Relaxed structures from a DFT study of an O vacancy holding one H in amorphous In-Ga-Zn oxide (In:Ga:Zn = 5:1:6)

They can include metastable forms and reference structures, such as a clean host or a free molecule. Learned potentials proposed many of the starting structures, and made any amorphous part.

A periodic cell (Ga6HIn30O89Zn36, charge +1), relaxed in r2SCAN:
162
Lattice="12.7285 0 0 0 12.7285 0 0 0 12.7285" pbc="T T T"
O 4.303 2.993 0.075
O 8.327 2.953 0.099
O 7.453 12.322 0.143
O 5.36 7.143 0.217
Ga 12.538 7.28 0.273
In 6.894 10.363 0.339
Zn 3.755 10.783 0.286
Zn 11.328 4.291 0.414
In 4.759 5.026 0.395
O 0.15 5.434 0.372
O 8.309 5.923 0.355
O 11.757 2.36 0.459
Zn 4.113 0.814 0.878
O 11.87 9.89 0.878
Zn 9.386 7.35 0.991
O 2.132 1.169 1.2
O 2.79 5.618 1.158
O 3.51 8.992 1.204
In 10.879 11.676 1.437
O 9.797 0.762 1.529
H 4.117 11.896 1.459
Zn 1.423 12.065 1.499
O 5.846 1.499 1.597
In 8.291 4.31 1.831
Zn 5.286 8.297 1.835
O 0.521 7.753 1.941
In 7.75 0.704 1.977
O 10.351 4.099 2.09
O 6.06 4.566 2.081
O 12.43 0.094 2.296
In 1.062 5.588 2.345
O 6.717 9.621 2.298
Zn 1.955 8.976 2.412
In 11.31 2.094 2.538
O 9.979 7.921 2.692
Zn 11.754 8.922 2.771
O 0.355 3.38 2.957
Zn 8.656 9.359 3.028
O 1.579 10.841 3.016
In 1.965 2.067 3.07
O 7.908 2.608 3.079
O 10.313 10.657 3.288
In 5.733 2.759 3.382
O 5.206 7.17 3.383
O 8.129 5.758 3.475
O 7.83 12.073 3.488
O 3.67 3.007 3.64
Ga 6.302 5.735 3.553
O 12.132 6.103 3.695
O 4.624 12.011 3.934
Zn 0.161 12.047 4.037
In 10.085 6.205 4.116
O 1.919 5.676 4.229
O 2.452 8.525 4.311
In 6.395 10.783 4.283
Zn 9.504 12.416 4.333
O 10.513 1.351 4.383
O 1.578 0.619 4.497
Zn 9.206 2.85 4.524
In 3.109 10.76 4.491
Ga 4.131 7.83 4.729
O 5.55 4.628 4.841
Zn 0.774 7.277 4.822
O 12.356 8.939 4.756
In 12.653 4.398 4.887
O 8.169 9.499 4.896
O 6.086 1.657 5.108
O 10.59 4.269 5.108
In 3.31 4.474 5.112
O 4.856 9.484 5.107
In 10.427 9.839 5.468
Zn 4.821 0.323 5.552
O 1.467 3.248 5.715
O 12.118 11.517 5.705
O 9.987 7.562 5.805
Ga 1.647 1.436 6.138
O 8.318 3.402 6.142
O 4.065 6.61 6.078
O 9.545 11.746 6.227
Zn 8.114 8.18 6.33
O 6.083 11.596 6.303
O 0.218 5.985 6.408
In 0.64 9.992 6.444
Ga 7.021 2.224 6.55
O 2.467 11.062 6.465
O 3.422 1.097 6.745
Zn 10.086 3.645 6.937
In 5.669 5.244 6.866
In 11.174 0.248 7.058
Zn 5.124 10.146 7.107
O 3.392 4.349 7.241
O 7.34 6.594 7.165
In 11.435 7.103 7.309
O 0.408 1.007 7.411
O 11.392 9.291 7.441
Zn 1.463 4.941 7.526
Zn 3.102 7.622 7.499
In 7.822 11.584 7.491
O 5.895 3.236 7.597
O 1.381 8.508 7.596
O 7.618 0.909 7.71
Zn 4.045 2.551 7.829
O 7.752 9.5 7.755
O 10.428 2.027 7.948
O 10.333 5.309 8
Zn 3.128 12.158 7.98
O 4.668 8.608 8.068
Zn 8.431 5.593 8.454
Zn 6.227 7.568 8.563
O 0.445 3.787 8.756
O 2.155 6.362 8.796
O 5.582 5.708 8.938
O 4.652 11.319 8.927
O 10.939 11.869 8.881
Ga 11.243 10.082 9.124
In 8.698 1.817 9.204
In 0.824 1.849 9.348
O 2.48 0.586 9.377
O 8.159 3.832 9.394
In 3.667 5.199 9.498
O 11.968 6.93 9.452
Zn 6.148 3.645 9.623
In 11.644 4.801 9.59
O 4.16 3.18 9.667
In 1.208 8.116 9.699
Zn 8.019 9.58 9.695
O 7.619 11.542 9.824
Zn 4.685 9.541 9.95
O 9.906 9.246 10.125
O 0.035 9.873 10.149
O 8.577 6.482 10.287
O 6.482 8.51 10.256
O 6.667 1.555 10.502
Zn 10.316 7.329 10.466
In 5.655 12.381 10.451
O 3.101 8.712 10.558
Zn 11.296 12.582 10.657
O 9.728 1.103 10.835
O 0.266 0.622 11.001
Zn 2.175 12.405 11.019
Zn 3.422 2.281 11.179
O 10.636 4.396 11.305
Zn 8.64 12.251 11.333
O 1.605 3.035 11.358
In 8.54 4.574 11.364
O 3.383 5.68 11.458
O 4.043 0.457 11.638
O 6.35 4.513 11.566
In 7.096 7.203 11.744
O 5.275 10.587 11.777
O 1.066 7.977 11.91
Zn 10.243 9.54 12.137
Zn 0.449 9.949 12.068
O 10.326 11.485 12.07
Zn 1.893 4.678 12.305
In 3.202 7.617 12.313
In 6.292 2.428 12.364
O 10.842 7.567 12.379
O 1.859 11.213 12.492
Zn 0.73 1.788 12.573
Zn 9.97 1.864 12.57
O 8.325 8.869 12.664

A periodic cell (Ga6HIn30O89Zn36, charge +1), relaxed in HSE06:
162
Lattice="12.7285 0 0 0 12.7285 0 0 0 12.7285" pbc="T T T"
O 8.34 2.976 0.085
O 5.329 7.117 0.218
O 7.464 12.297 0.168
Ga 12.583 7.28 0.256
In 6.904 10.352 0.34
Zn 3.767 10.846 0.289
Zn 11.328 4.297 0.401
In 4.705 4.98 0.444
O 0.155 5.441 0.373
O 8.315 5.923 0.357
O 11.759 2.365 0.451
Zn 4.115 0.888 0.841
O 11.87 9.881 0.891
Zn 9.409 7.351 0.973
O 2.121 1.194 1.191
O 3.515 8.995 1.167
O 2.751 5.043 1.332
In 10.882 11.667 1.444
O 9.793 0.75 1.516
H 4.09 11.949 1.482
Zn 1.446 12.083 1.516
O 5.871 1.522 1.59
In 8.293 4.313 1.83
Zn 5.286 8.292 1.833
O 0.562 7.726 1.932
In 7.753 0.703 1.981
O 10.341 4.077 2.069
O 6.055 4.564 2.088
O 12.423 0.081 2.281
O 6.717 9.619 2.288
In 1.031 5.543 2.359
Zn 1.967 8.99 2.404
In 11.31 2.085 2.521
O 9.975 7.907 2.693
Zn 11.755 8.894 2.76
In 1.973 2.127 3.029
O 0.324 3.372 2.994
Zn 8.659 9.351 3.043
O 1.608 10.855 3.03
O 7.904 2.617 3.066
O 10.305 10.658 3.289
In 5.745 2.76 3.388
O 5.21 7.165 3.379
O 8.131 5.75 3.474
O 7.826 12.087 3.492
Ga 6.304 5.729 3.561
O 3.688 2.94 3.714
O 12.118 6.1 3.697
O 4.629 11.995 3.947
Zn 0.185 12.079 4.043
In 10.077 6.207 4.127
O 1.911 5.69 4.232
O 10.503 1.359 4.343
O 2.486 8.544 4.295
In 6.407 10.798 4.282
Zn 9.509 12.414 4.336
O 1.541 0.706 4.472
Zn 9.208 2.855 4.512
In 3.13 10.744 4.5
Ga 4.153 7.842 4.727
Zn 0.776 7.273 4.817
O 12.357 8.935 4.755
In 12.637 4.411 4.903
O 5.535 4.653 4.852
O 8.183 9.504 4.908
O 6.096 1.68 5.119
O 10.588 4.285 5.116
In 3.301 4.478 5.079
O 4.889 9.487 5.103
Zn 4.825 0.346 5.535
In 10.434 9.843 5.464
O 12.126 11.511 5.707
O 1.442 3.299 5.763
O 9.975 7.555 5.812
Ga 1.64 1.476 6.124
O 8.34 3.374 6.144
O 4.063 6.653 6.086
O 9.56 11.747 6.236
O 6.111 11.613 6.29
O 0.211 5.998 6.419
Zn 8.105 8.182 6.353
In 0.642 9.985 6.433
O 2.446 11.076 6.442
Ga 7.023 2.239 6.566
O 3.413 1.123 6.736
Zn 10.094 3.625 6.938
In 5.593 5.266 6.889
In 11.191 0.227 7.078
Zn 5.184 10.144 7.091
O 3.419 4.38 7.186
O 7.305 6.584 7.193
In 11.418 7.09 7.299
O 0.406 1.026 7.4
O 11.392 9.274 7.432
Zn 1.481 4.931 7.52
Zn 3.118 7.643 7.527
In 7.833 11.602 7.484
O 5.909 3.268 7.604
O 1.394 8.529 7.602
O 7.61 0.917 7.726
Zn 4.05 2.6 7.8
O 7.734 9.528 7.755
O 10.42 1.997 7.949
O 10.33 5.299 8.002
Zn 3.135 12.184 7.96
O 4.7 8.624 8.061
Zn 8.428 5.578 8.452
Zn 6.216 7.549 8.597
O 0.441 3.791 8.767
O 2.163 6.359 8.817
O 4.671 11.353 8.911
O 10.951 11.843 8.876
O 5.512 5.718 8.969
Ga 11.232 10.058 9.115
In 8.694 1.82 9.207
In 0.822 1.851 9.338
O 2.474 0.603 9.368
O 8.153 3.823 9.413
O 11.954 6.928 9.436
Zn 6.133 3.701 9.624
In 11.647 4.809 9.578
In 3.631 5.232 9.62
O 4.137 3.233 9.652
In 1.175 8.116 9.679
Zn 8 9.58 9.695
O 7.616 11.539 9.835
Zn 4.707 9.581 9.902
O 9.893 9.235 10.116
O 0.007 9.846 10.16
O 8.563 6.476 10.293
O 6.478 8.491 10.285
O 3.092 8.752 10.45
O 6.661 1.539 10.518
Zn 10.307 7.324 10.477
In 5.665 12.377 10.454
Zn 11.279 12.57 10.649
O 9.715 1.098 10.832
O 0.252 0.613 10.968
Zn 2.157 12.396 11.001
Zn 3.438 2.225 11.112
O 1.618 2.987 11.312
O 10.638 4.426 11.286
Zn 8.636 12.251 11.35
In 8.545 4.584 11.363
O 4.03 0.404 11.618
O 6.347 4.541 11.577
O 3.311 5.736 11.586
In 7.083 7.175 11.764
O 5.285 10.576 11.79
O 1.113 7.992 11.901
Zn 10.242 9.537 12.126
Zn 0.452 9.95 12.077
O 10.332 11.478 12.082
In 3.282 7.751 12.198
In 6.33 2.448 12.351
Zn 1.876 4.561 12.372
O 10.879 7.574 12.377
Zn 0.716 1.769 12.543
O 1.853 11.218 12.495
Zn 9.969 1.858 12.571
O 4.346 2.944 12.727
O 8.319 8.855 12.661

A periodic cell (Ga6HIn30O89Zn36, charge +1), relaxed in r2SCAN:
162
Lattice="12.7285 0 0 0 12.7285 0 0 0 12.7285" pbc="T T T"
O 4.243 3.034 0.07
O 8.311 2.98 0.075
O 5.231 7.104 0.243
O 0.082 5.42 0.346
Ga 12.446 7.277 0.307
O 11.696 2.295 0.403
Zn 11.299 4.23 0.401
O 8.308 5.88 0.381
In 4.664 5.061 0.472
In 7.17 10.538 0.507
Zn 3.98 1.141 0.896
Zn 9.211 7.446 1.034
O 12.206 10.115 1.129
O 2.702 5.645 1.16
O 3.385 8.963 1.221
O 2.088 1.058 1.305
O 9.185 10.331 1.37
O 9.705 0.768 1.493
In 10.792 11.649 1.509
Zn 1.225 11.913 1.473
O 5.831 1.438 1.572
Zn 5.229 8.39 1.789
In 8.311 4.317 1.856
O 0.48 7.693 1.952
In 7.722 0.644 2.083
O 10.354 4.062 2.09
O 6.033 4.518 2.056
O 12.383 0.154 2.338
O 6.511 9.708 2.324
In 0.98 5.543 2.35
In 11.26 2.07 2.514
Zn 1.899 8.945 2.491
O 10.035 7.901 2.723
Zn 11.796 8.954 2.828
O 0.322 3.325 2.898
Zn 8.789 9.483 3.034
O 7.882 2.599 3.091
O 1.531 10.793 3.063
In 1.847 1.931 3.222
O 5.145 7.161 3.329
In 5.728 2.729 3.414
Ga 6.257 5.744 3.507
O 8.093 5.736 3.502
O 3.655 2.873 3.57
O 12.133 6.064 3.732
O 10.725 10.863 3.662
O 7.844 12.107 3.654
O 4.691 12.151 3.868
Zn 12.652 11.864 4.016
In 10.083 6.232 4.113
O 1.857 5.489 4.244
In 6.358 10.732 4.246
O 2.318 8.356 4.344
O 10.508 1.377 4.396
In 3.045 11.096 4.438
Zn 9.544 12.418 4.465
O 1.676 0.322 4.572
Zn 9.186 2.832 4.555
Ga 4.052 7.841 4.662
O 5.506 4.601 4.791
Zn 0.757 7.196 4.837
In 12.67 4.326 4.872
O 12.375 8.889 4.871
O 8.196 9.513 4.852
O 4.672 9.561 4.959
In 3.291 4.323 5.07
O 10.591 4.271 5.068
O 6.135 1.692 5.165
O 1.467 2.971 5.462
Zn 4.925 0.316 5.587
In 10.483 9.841 5.585
O 10.002 7.547 5.832
O 12.275 11.509 5.895
O 4.061 6.619 6.041
Ga 1.698 1.264 6.166
O 8.423 3.317 6.264
Zn 8.146 8.182 6.277
O 6.016 11.521 6.335
O 0.196 5.937 6.439
In 0.771 9.941 6.438
O 9.569 11.744 6.357
Ga 7.037 2.234 6.627
O 2.688 10.989 6.561
O 3.49 1.068 6.786
In 5.637 5.298 6.795
Zn 10.229 3.709 6.894
Zn 4.705 10.205 6.948
In 11.28 0.181 7.132
O 7.353 6.564 7.096
O 3.272 4.308 7.209
In 11.443 7.13 7.34
O 0.523 0.947 7.516
Zn 3.07 7.569 7.451
O 11.381 9.282 7.53
In 7.752 11.528 7.529
O 5.882 3.313 7.571
Zn 1.461 5.046 7.588
O 1.394 8.505 7.682
O 7.617 0.91 7.803
Zn 4.053 2.574 7.846
O 7.781 9.415 7.772
O 10.697 2.087 7.906
O 10.352 5.317 8.019
O 4.598 8.625 7.991
Zn 3.145 12.252 8.106
Zn 8.45 5.615 8.435
Zn 6.26 7.672 8.377
O 0.481 3.869 8.815
O 5.542 5.772 8.874
O 2.18 6.421 8.874
O 10.9 11.891 8.945
In 8.968 1.907 8.995
O 4.526 11.277 9.072
Ga 11.192 10.092 9.195
In 0.828 1.928 9.394
O 8.16 3.793 9.413
O 2.575 0.773 9.485
In 3.671 5.21 9.525
O 11.932 6.993 9.506
Zn 6.179 3.872 9.562
In 11.663 4.887 9.63
O 4.261 3.213 9.683
Zn 7.932 9.502 9.743
In 1.199 8.175 9.774
Zn 4.634 9.409 9.847
O 7.524 11.482 9.825
O 6.36 8.432 10.168
O 9.829 9.307 10.205
O 0.016 9.912 10.184
O 8.564 6.472 10.261
Zn 10.258 7.411 10.544
In 5.566 12.174 10.64
Zn 11.306 12.606 10.69
O 9.456 1.033 10.805
O 6.554 1.398 10.805
O 3.091 8.879 10.831
H 7.51 1.211 10.867
O 0.261 0.654 10.988
Zn 3.437 2.221 11.087
Zn 2.151 12.47 11.068
O 10.638 4.318 11.279
Zn 8.682 11.974 11.312
O 1.619 2.972 11.406
In 8.568 4.612 11.375
O 6.325 4.61 11.536
O 3.306 5.629 11.472
In 6.917 7.108 11.691
O 3.997 0.427 11.777
O 0.98 7.94 11.915
O 5.361 10.582 12.009
O 10.454 11.493 12.02
Zn 0.291 9.981 12.104
Zn 1.802 4.643 12.294
Zn 9.931 9.582 12.302
Zn 9.906 1.795 12.525
In 6.264 2.621 12.507
In 3.037 7.483 12.455
O 10.772 7.702 12.457
O 8.05 8.647 12.55
Zn 3.541 10.306 12.458
O 1.824 11.205 12.459
Zn 0.72 1.742 12.645

A periodic cell (Ga6HIn30O89Zn36, charge +1), relaxed in HSE06:
162
Lattice="12.7285 0 0 0 12.7285 0 0 0 12.7285" pbc="T T T"
O 4.26 3.037 0.07
O 8.302 2.988 0.076
O 5.24 7.088 0.228
Ga 12.451 7.264 0.305
O 11.684 2.278 0.401
Zn 11.303 4.215 0.404
O 0.085 5.411 0.371
O 8.312 5.878 0.38
In 4.674 5.058 0.464
In 7.166 10.55 0.504
Zn 3.975 1.145 0.883
Zn 9.215 7.452 1.042
O 12.239 10.138 1.149
O 2.71 5.632 1.16
O 3.369 8.934 1.199
O 2.08 1.044 1.316
O 9.198 10.312 1.38
O 9.685 0.749 1.483
In 10.782 11.637 1.493
Zn 1.207 11.886 1.482
O 5.846 1.442 1.57
In 8.312 4.325 1.85
Zn 5.22 8.384 1.775
O 0.482 7.691 1.946
In 7.728 0.676 2.115
O 10.34 4.023 2.082
O 6.029 4.53 2.058
O 12.353 0.125 2.342
O 6.419 9.779 2.278
In 0.993 5.561 2.351
In 11.256 2.048 2.502
Zn 1.915 8.936 2.502
O 10.05 7.886 2.735
Zn 11.805 8.942 2.827
O 0.314 3.298 2.902
O 7.864 2.623 3.086
Zn 8.879 9.523 3.08
O 1.551 10.788 3.088
In 1.847 1.932 3.214
O 5.186 7.184 3.341
In 5.719 2.747 3.404
Ga 6.269 5.749 3.508
O 8.107 5.728 3.501
O 3.651 2.864 3.57
O 12.137 6.058 3.726
O 10.696 10.822 3.692
O 7.833 12.116 3.652
O 4.693 12.163 3.877
Zn 12.659 11.859 4.023
In 10.092 6.239 4.125
O 1.853 5.458 4.234
In 6.349 10.727 4.217
O 2.33 8.305 4.326
O 10.474 1.377 4.356
In 3.054 11.131 4.442
Zn 9.192 2.857 4.536
Zn 9.535 12.404 4.482
O 1.662 0.344 4.567
Ga 4.069 7.849 4.659
In 12.674 4.323 4.85
O 5.488 4.623 4.786
Zn 0.763 7.182 4.845
O 8.138 9.505 4.831
O 12.403 8.894 4.892
O 4.65 9.582 4.945
In 3.284 4.306 5.058
O 10.609 4.284 5.074
O 6.123 1.732 5.161
O 1.456 2.981 5.47
Zn 4.952 0.328 5.589
In 10.527 9.843 5.621
O 10.007 7.564 5.831
O 12.283 11.495 5.909
O 4.086 6.653 6.052
Ga 1.695 1.277 6.164
O 8.427 3.33 6.245
Zn 8.139 8.198 6.272
O 6.023 11.524 6.327
O 0.191 5.939 6.442
In 0.795 9.936 6.441
O 9.582 11.728 6.373
O 2.682 11.005 6.544
Ga 7.042 2.26 6.616
O 3.485 1.08 6.781
In 5.626 5.316 6.788
Zn 10.227 3.693 6.89
Zn 4.707 10.21 6.935
O 7.346 6.567 7.102
In 11.293 0.157 7.158
O 3.271 4.321 7.174
In 11.432 7.11 7.338
O 0.516 0.964 7.511
Zn 3.094 7.583 7.471
O 11.391 9.251 7.544
In 7.745 11.537 7.521
O 5.89 3.339 7.559
Zn 1.451 5.031 7.597
O 1.431 8.54 7.709
O 7.622 0.924 7.776
Zn 4.059 2.603 7.824
O 7.791 9.435 7.764
O 10.667 2.054 7.895
O 10.347 5.306 8.018
O 4.616 8.649 8.003
Zn 3.163 12.274 8.107
Zn 8.444 5.606 8.44
Zn 6.261 7.677 8.386
O 0.46 3.857 8.834
O 5.528 5.775 8.865
O 2.184 6.413 8.869
O 10.942 11.862 8.947
In 8.955 1.892 8.995
O 4.52 11.297 9.088
Ga 11.199 10.065 9.207
In 0.825 1.922 9.394
O 8.163 3.775 9.422
O 2.562 0.787 9.484
In 3.676 5.227 9.534
O 11.921 6.969 9.497
Zn 6.175 3.882 9.557
In 11.643 4.878 9.626
O 4.247 3.237 9.665
Zn 7.93 9.534 9.73
In 1.201 8.163 9.774
O 7.529 11.507 9.803
Zn 4.644 9.421 9.863
O 6.38 8.43 10.172
O 9.825 9.293 10.201
O 0.011 9.872 10.199
O 8.558 6.457 10.272
Zn 10.256 7.404 10.557
In 5.574 12.17 10.647
Zn 11.291 12.596 10.693
O 9.443 1.032 10.801
O 6.544 1.395 10.812
O 3.091 8.845 10.822
H 7.497 1.218 10.857
O 0.249 0.66 10.974
Zn 3.444 2.233 11.074
Zn 2.156 12.483 11.072
O 10.63 4.343 11.281
O 1.624 2.964 11.419
In 8.559 4.609 11.378
Zn 8.637 12.002 11.374
O 6.329 4.589 11.537
O 3.307 5.621 11.475
In 6.934 7.125 11.697
O 4.001 0.439 11.767
O 0.985 7.909 11.909
O 5.345 10.569 11.976
O 10.451 11.486 12.024
Zn 0.312 9.967 12.113
Zn 1.808 4.634 12.306
Zn 9.905 9.584 12.29
In 3.04 7.467 12.444
Zn 9.885 1.793 12.53
In 6.269 2.613 12.507
O 10.782 7.707 12.466
Zn 3.535 10.284 12.453
O 1.831 11.207 12.455
Zn 0.71 1.736 12.638
O 8.045 8.646 12.572

A periodic cell (Ga6HIn30O89Zn36, charge +1), relaxed in r2SCAN:
162
Lattice="12.7285 0 0 0 12.7285 0 0 0 12.7285" pbc="T T T"
O 4.353 2.884 0.143
O 8.368 3.044 0.08
O 5.31 7.089 0.202
Ga 12.474 7.29 0.248
O 0.14 5.448 0.34
O 8.245 5.947 0.342
O 11.739 2.403 0.395
Zn 11.296 4.327 0.385
In 4.737 4.97 0.378
Zn 3.725 10.76 0.4
In 6.99 10.322 0.509
O 11.702 9.98 0.791
Zn 4.102 0.795 0.9
Zn 9.312 7.397 0.994
O 2.769 5.643 1.12
O 2.09 1.155 1.2
O 3.433 8.949 1.203
In 10.619 11.726 1.392
O 9.718 0.936 1.475
Zn 1.291 12.069 1.453
O 8.477 11.252 1.553
H 4.001 11.921 1.551
O 5.955 1.328 1.657
In 8.298 4.323 1.84
Zn 5.202 8.257 1.835
O 0.43 7.811 1.908
O 10.36 4.167 2.076
O 6.047 4.511 2.057
O 12.311 0.08 2.213
In 7.823 0.589 2.271
In 1.039 5.617 2.305
Zn 1.893 8.981 2.406
O 6.505 9.575 2.403
In 11.29 2.121 2.478
O 9.926 8.044 2.671
Zn 11.709 9.015 2.755
O 0.35 3.375 2.915
Zn 8.709 9.658 2.955
O 1.506 10.846 2.994
In 1.943 2.039 3.071
O 7.899 2.642 3.135
O 5.076 7.07 3.342
In 5.734 2.717 3.395
Ga 6.267 5.717 3.517
O 8.097 5.787 3.453
O 10.488 10.778 3.471
O 3.663 2.982 3.607
O 12.121 6.127 3.647
In 10.07 6.278 4.042
Zn 0.02 12.039 3.965
O 4.64 12.033 3.955
O 7.732 12.334 4.045
O 1.885 5.634 4.194
O 10.553 1.384 4.349
O 2.378 8.511 4.298
In 6.38 10.738 4.337
In 3.072 10.824 4.409
O 1.541 0.573 4.488
Zn 9.58 12.432 4.51
Zn 9.216 2.843 4.551
Ga 4.059 7.811 4.686
In 12.644 4.401 4.815
O 5.546 4.611 4.824
Zn 0.742 7.265 4.788
O 12.351 8.925 4.774
O 8.199 9.526 4.851
O 10.569 4.321 5.022
O 4.773 9.469 5.044
In 3.304 4.455 5.079
O 5.992 1.749 5.211
In 10.435 9.823 5.503
Zn 4.852 0.298 5.592
O 1.443 3.234 5.69
O 12.21 11.518 5.74
O 9.999 7.551 5.789
O 3.997 6.564 6.024
Ga 1.661 1.426 6.117
O 8.426 3.284 6.259
Zn 8.125 8.159 6.251
O 0.196 5.954 6.377
In 0.701 9.959 6.403
O 5.985 11.541 6.399
O 9.596 11.714 6.372
O 2.623 10.963 6.496
Ga 7.023 2.215 6.61
O 3.422 1.087 6.759
Zn 10.241 3.729 6.847
In 5.63 5.269 6.834
Zn 4.757 10.18 7.015
In 11.297 0.18 7.096
O 7.341 6.552 7.102
O 3.38 4.311 7.235
In 11.459 7.124 7.295
O 11.404 9.293 7.447
O 0.523 0.932 7.455
Zn 1.441 4.887 7.47
Zn 3.045 7.534 7.471
In 7.762 11.529 7.506
O 5.923 3.294 7.625
O 1.355 8.472 7.593
O 7.782 9.393 7.731
O 7.606 0.915 7.822
O 10.686 2.088 7.802
Zn 4.089 2.535 7.833
O 10.355 5.319 7.998
O 4.614 8.553 7.964
Zn 3.06 12.205 8.019
Zn 8.45 5.598 8.412
Zn 6.276 7.649 8.429
O 0.46 3.783 8.766
O 2.094 6.313 8.784
In 8.981 1.966 8.945
O 5.521 5.772 8.909
O 10.978 11.881 8.917
O 4.492 11.226 9.024
Ga 11.248 10.085 9.126
O 2.517 0.638 9.436
In 0.841 1.854 9.374
O 8.154 3.82 9.401
O 11.952 6.962 9.45
In 3.614 5.153 9.467
Zn 6.151 3.902 9.584
In 11.692 4.847 9.589
O 4.248 3.147 9.688
In 1.186 8.106 9.703
Zn 8.021 9.514 9.678
O 7.54 11.432 9.728
Zn 4.615 9.389 9.822
O 9.909 9.247 10.123
O 0.046 9.884 10.14
O 8.524 6.494 10.243
O 6.409 8.509 10.197
Zn 10.281 7.329 10.479
O 3.089 8.622 10.564
In 5.551 12.154 10.557
O 9.782 1.239 10.685
Zn 11.293 12.596 10.696
O 0.272 0.613 11.016
Zn 2.151 12.385 11.048
Zn 8.565 12.409 11.07
Zn 3.467 2.238 11.186
O 1.647 3.012 11.348
O 10.633 4.472 11.272
In 8.536 4.619 11.362
O 3.378 5.607 11.438
O 6.931 0.701 11.471
O 6.328 4.401 11.542
O 3.979 0.39 11.674
In 7.03 7.232 11.713
O 1.025 7.977 11.904
O 5.373 10.587 12.036
O 10.122 11.596 11.951
Zn 10.154 9.608 12.118
Zn 0.389 9.952 12.072
Zn 1.847 4.673 12.273
In 3.153 7.55 12.335
O 10.784 7.56 12.377
Zn 9.947 1.904 12.48
In 6.368 2.389 12.496
O 1.835 11.168 12.51
Zn 0.724 1.799 12.578
O 8.274 8.801 12.582

A periodic cell (Ga6HIn30O89Zn36, charge +1), relaxed in HSE06:
162
Lattice="12.7285 0 0 0 12.7285 0 0 0 12.7285" pbc="T T T"
O 4.374 2.889 0.142
O 8.363 3.051 0.075
O 5.317 7.077 0.19
O 8.243 5.943 0.339
Ga 12.48 7.289 0.251
O 11.731 2.394 0.39
Zn 11.302 4.319 0.377
In 4.746 4.967 0.368
O 0.141 5.45 0.358
Zn 3.73 10.751 0.393
In 7.001 10.32 0.541
O 11.688 9.985 0.778
Zn 4.103 0.791 0.891
Zn 9.319 7.394 0.989
O 2.774 5.635 1.119
O 2.085 1.162 1.21
O 3.435 8.934 1.182
In 10.616 11.726 1.391
O 9.706 0.924 1.464
Zn 1.308 12.069 1.476
O 8.49 11.241 1.566
H 3.988 11.917 1.565
O 5.968 1.327 1.657
In 8.302 4.321 1.832
Zn 5.198 8.242 1.832
O 0.433 7.822 1.907
O 10.35 4.135 2.061
O 6.045 4.513 2.056
O 12.3 0.064 2.208
In 7.831 0.604 2.286
In 1.046 5.63 2.304
Zn 1.904 8.986 2.403
O 6.485 9.58 2.407
In 11.289 2.111 2.461
O 9.923 8.031 2.677
Zn 11.698 9.012 2.757
O 0.348 3.38 2.916
Zn 8.728 9.665 2.974
O 1.533 10.85 3.02
In 1.941 2.062 3.058
O 7.882 2.654 3.123
In 5.726 2.725 3.387
O 8.111 5.772 3.449
O 5.111 7.073 3.352
Ga 6.282 5.706 3.517
O 10.503 10.763 3.487
O 3.657 2.984 3.623
O 12.118 6.131 3.637
O 4.632 11.994 3.972
Zn 0.039 12.052 3.979
O 7.738 12.323 4.031
In 10.072 6.287 4.054
O 1.885 5.636 4.184
O 10.527 1.394 4.305
O 2.419 8.511 4.284
In 6.386 10.738 4.339
In 3.092 10.769 4.434
O 1.491 0.646 4.484
Zn 9.217 2.865 4.527
Zn 9.584 12.429 4.52
Ga 4.091 7.805 4.691
In 12.641 4.416 4.798
O 5.538 4.622 4.824
Zn 0.745 7.266 4.788
O 12.368 8.928 4.797
O 8.203 9.534 4.858
O 10.579 4.337 5.019
In 3.299 4.466 5.074
O 4.806 9.453 5.071
O 5.99 1.754 5.195
In 10.447 9.827 5.512
Zn 4.848 0.303 5.576
O 1.419 3.278 5.727
O 9.998 7.553 5.793
O 12.216 11.519 5.759
O 4 6.568 6.026
Ga 1.645 1.459 6.119
O 8.421 3.288 6.234
Zn 8.124 8.169 6.269
O 0.188 5.964 6.374
In 0.695 9.959 6.42
O 6 11.553 6.398
O 9.609 11.716 6.38
O 2.597 10.965 6.483
Ga 7.024 2.222 6.591
O 3.408 1.095 6.747
Zn 10.231 3.722 6.832
In 5.618 5.264 6.831
Zn 4.82 10.168 7.03
In 11.308 0.166 7.12
O 7.324 6.553 7.117
O 3.389 4.317 7.211
In 11.451 7.114 7.29
O 0.51 0.967 7.457
Zn 1.423 4.86 7.464
Zn 3.045 7.535 7.476
O 11.399 9.275 7.451
In 7.772 11.546 7.499
O 5.929 3.296 7.611
O 1.366 8.493 7.614
O 7.784 9.424 7.724
O 7.619 0.927 7.803
O 10.657 2.067 7.781
Zn 4.093 2.547 7.812
O 10.351 5.31 7.994
O 4.619 8.549 7.973
Zn 3.066 12.203 8.007
Zn 8.448 5.591 8.416
Zn 6.254 7.616 8.46
O 0.45 3.778 8.801
O 2.091 6.3 8.776
In 8.973 1.972 8.936
O 5.495 5.754 8.901
O 11.008 11.859 8.92
O 4.498 11.23 9.038
Ga 11.249 10.062 9.131
O 2.503 0.625 9.426
In 0.852 1.852 9.378
O 8.151 3.813 9.405
O 11.938 6.947 9.439
In 3.6 5.15 9.469
Zn 6.142 3.899 9.58
In 11.673 4.845 9.581
O 4.232 3.157 9.673
In 1.183 8.091 9.703
Zn 8.008 9.528 9.664
O 7.537 11.447 9.715
Zn 4.601 9.384 9.816
O 9.9 9.244 10.126
O 0.037 9.848 10.148
O 6.411 8.504 10.207
O 8.515 6.489 10.254
Zn 10.277 7.33 10.492
O 3.085 8.598 10.562
In 5.553 12.15 10.567
O 9.772 1.247 10.669
Zn 11.283 12.602 10.691
O 0.266 0.622 11.004
Zn 2.149 12.392 11.053
Zn 8.555 12.425 11.057
Zn 3.479 2.249 11.187
O 10.622 4.486 11.264
O 6.915 0.726 11.441
O 1.658 3.007 11.361
In 8.525 4.618 11.361
O 3.381 5.603 11.437
O 6.33 4.382 11.541
O 3.978 0.392 11.666
In 7.042 7.245 11.723
O 1.032 7.958 11.903
O 10.111 11.612 11.954
Zn 10.146 9.621 12.115
Zn 0.401 9.942 12.075
O 5.407 10.615 12.063
Zn 1.852 4.672 12.281
In 3.157 7.538 12.326
O 10.792 7.555 12.384
Zn 9.935 1.903 12.476
In 6.376 2.385 12.502
O 1.833 11.17 12.517
Zn 0.718 1.797 12.572
O 8.268 8.803 12.596
